Relaxed structures: VW3Cr2B4

One point defect at a time was put into VW3Cr2B4: B vacancy (site 1 of 3); W vacancy (site 1 of 2). The perfect cell has 30 atoms. Its lattice was held, and the atoms relaxed.

VW3Cr2B4 (C2), relaxed in r2SCAN:
{"group": "C2", "cell": {"a": 8.125, "b": 8.144, "c": 3.105, "beta": 90.0}, "sites": [["B", "2a", 0, 0.5626, 0], ["B", "2a", 0, 0.7977, 0], ["B", "4c", 0.1123, 0.1726, 0.9999], ["Cr", "4c", 0.2473, 0.9282, 0], ["V", "2b", 0, 0.0004, 0.5], ["W", "2b", 0, 0.3534, 0.5], ["W", "4c", 0.1777, 0.6787, 0.5002]]}

VW3Cr2B4 (started in C2), relaxed in PBEsol (doubtful: it relaxed to a cell whose proportions differ from the given one's by over 8%):
{"group": "Amm2", "cell": {"a": 3.095, "b": 8.094, "c": 8.113}, "sites": [["B", "2a", 0, 0, 0.2011], ["B", "2a", 0, 0, 0.4383], ["B", "4d", 0, 0.113, 0.8277], ["Cr", "4d", 0, 0.2471, 0.0716], ["V", "2b", 0.5, 0, 0.9992], ["W", "2b", 0.5, 0, 0.6472], ["W", "4e", 0.5, 0.1774, 0.3212]]}

A neutral B vacancy (site 1 of 3) in VW3Cr2B4 (C2), 30-atom cell, relaxed in r2SCAN:
{"group": "C2", "cell": {"a": 10.226, "b": 8.144, "c": 8.698, "beta": 121.7}, "sites": [["B", "2a", 0, 0.965, 0], ["B", "4c", 0.0387, 0.3422, 0.9254], ["B", "4c", 0.1303, 0.8406, 0.7418], ["B", "4c", 0.1677, 0.4628, 0.6663], ["B", "4c", 0.1705, 0.2292, 0.6698], ["B", "4c", 0.2043, 0.8413, 0.5912], ["Cr", "4c", 0.0838, 0.0951, 0.8364], ["Cr", "4c", 0.0862, 0.5947, 0.8314], ["Cr", "4c", 0.2485, 0.5951, 0.5018], ["V", "2b", 0, 0.6665, 0.5], ["V", "4c", 0.1656, 0.1664, 0.1671], ["W", "2b", 0, 0.0213, 0.5], ["W", "4c", 0.0586, 0.3437, 0.3814], ["W", "4c", 0.1042, 0.8436, 0.2819], ["W", "4c", 0.1639, 0.5209, 0.1649], ["W", "4c", 0.2225, 0.8436, 0.0461]]}

A neutral B vacancy (site 1 of 3) in VW3Cr2B4 (C2), 30-atom cell, relaxed in PBEsol (doubtful: it relaxed to a cell whose proportions differ from the given one's by over 8%):
{"group": "C2", "cell": {"a": 10.19, "b": 8.113, "c": 8.665, "beta": 121.66}, "sites": [["B", "2a", 0, 0.9666, 0], ["B", "4c", 0.0392, 0.3417, 0.9249], ["B", "4c", 0.1302, 0.8404, 0.7423], ["B", "4c", 0.1679, 0.4639, 0.6662], ["B", "4c", 0.1704, 0.2282, 0.6696], ["B", "4c", 0.2045, 0.8411, 0.5906], ["Cr", "4c", 0.0843, 0.0952, 0.8369], ["Cr", "4c", 0.0866, 0.5945, 0.8311], ["Cr", "4c", 0.2482, 0.5952, 0.5015], ["V", "2b", 0, 0.6668, 0.5], ["V", "4c", 0.1658, 0.1668, 0.1674], ["W", "2b", 0, 0.0208, 0.5], ["W", "4c", 0.0585, 0.3438, 0.3815], ["W", "4c", 0.1041, 0.8436, 0.2812], ["W", "4c", 0.1634, 0.5207, 0.1644], ["W", "4c", 0.2221, 0.8434, 0.0464]]}

A neutral W vacancy (site 1 of 2) in VW3Cr2B4 (C2), 30-atom cell, relaxed in r2SCAN:
{"group": "C2", "cell": {"a": 10.226, "b": 8.144, "c": 8.698, "beta": 121.7}, "sites": [["B", "2b", 0, 0.0649, 0.5], ["B", "2b", 0, 0.2968, 0.5], ["B", "4c", 0.0375, 0.6719, 0.4256], ["B", "4c", 0.1261, 0.1766, 0.2353], ["B", "4c", 0.1633, 0.559, 0.1636], ["B", "4c", 0.1668, 0.7966, 0.1673], ["B", "4c", 0.1982, 0.1764, 0.0892], ["Cr", "4c", 0.0808, 0.4269, 0.3309], ["Cr", "4c", 0.0848, 0.929, 0.3324], ["Cr", "4c", 0.2464, 0.4266, 0.9968], ["V", "2a", 0, 0.9991, 0], ["V", "4c", 0.167, 0.5007, 0.6659], ["W", "4c", 0.0602, 0.674, 0.8819], ["W", "4c", 0.1075, 0.1824, 0.789], ["W", "4c", 0.1674, 0.855, 0.6685], ["W", "4c", 0.2263, 0.1779, 0.5479]]}

A neutral W vacancy (site 1 of 2) in VW3Cr2B4 (C2), 30-atom cell, relaxed in PBEsol (doubtful: it relaxed to a cell whose proportions differ from the given one's by over 8%):
{"group": "C2", "cell": {"a": 10.19, "b": 8.113, "c": 8.665, "beta": 121.66}, "sites": [["B", "2b", 0, 0.0641, 0.5], ["B", "2b", 0, 0.2981, 0.5], ["B", "4c", 0.0376, 0.6716, 0.4252], ["B", "4c", 0.1256, 0.1767, 0.2356], ["B", "4c", 0.1627, 0.5573, 0.1632], ["B", "4c", 0.1665, 0.7978, 0.1672], ["B", "4c", 0.1982, 0.1765, 0.0887], ["Cr", "4c", 0.0798, 0.4267, 0.3296], ["Cr", "4c", 0.0847, 0.9293, 0.332], ["Cr", "4c", 0.2456, 0.4266, 0.9962], ["V", "2a", 0, 0.9994, 0], ["V", "4c", 0.1675, 0.5011, 0.6661], ["W", "4c", 0.0604, 0.6744, 0.882], ["W", "4c", 0.1079, 0.1822, 0.7887], ["W", "4c", 0.1671, 0.8544, 0.6681], ["W", "4c", 0.2263, 0.1779, 0.548]]}
